Li3TlTe3 (Pm-3m)

The formula and the starting structure were drawn at random, so another structure may well be more stable.

The geometry is from PBE (our DFT code, 420 eV cutoff) under symmetry constraints. Values from the machine-learned potential MACE-MPA-0 follow a separate relaxation.

Computing times, on virtual CPUs of a shared Intel Xeon (Granite Rapids) server
Method | k-points | One run
PBE (our DFT code) | 7×7×7 | 32 s on 1 CPU
r2SCAN (VASP) | 7×7×7 | not given
MACE-MPA-0 | n/a | under 1 s on 1 CPU
One run is the wall time to compute the 7-atom cell from scratch, at fixed geometry with those k-points, plus any analysis of its bands, orbitals and charges, which differs between methods.

The density of states is a broadened average over interpolated bands, and can be 20% or more from the value at the Fermi level itself. The k-mesh alone can make changes of about 3% in the density of states, so its trend here is hardly resolved.

The crystal is cubic (Pm-3m). Its primitive cell in extended XYZ format, in Å:
7
Lattice="-4.2605 2.4598 3.4787 0 -4.9196 3.4787 4.2605 2.4598 3.4787" pbc="T T T"
Li 0 -2.46 1.739
Li -2.13 1.23 1.739
Li 2.13 1.23 1.739
Te -2.13 -1.23 3.479
Te 2.13 -1.23 3.479
Te 0 2.46 3.479
Tl 0 0 5.218

Property | PBE | MACE-MPA-0
Formation energy (eV/atom) | −0.496 | −0.551
Volume per atom (Å³) | 31.25 | 31.87
Bulk modulus (GPa) | 27 | 29
Density of states at E_F (states/eV per atom) | 0.43 | n/a
Shear modulus (GPa) | 10 | 10
Highest phonon at Γ (cm⁻¹) | 172 | 158

It has no band gap in PBE, and the states at the Fermi level are mainly Te p.

At 0 K, PBE finds no imaginary vibration at the zone centre, though MACE-MPA-0 finds a vibration that is very soft or unstable.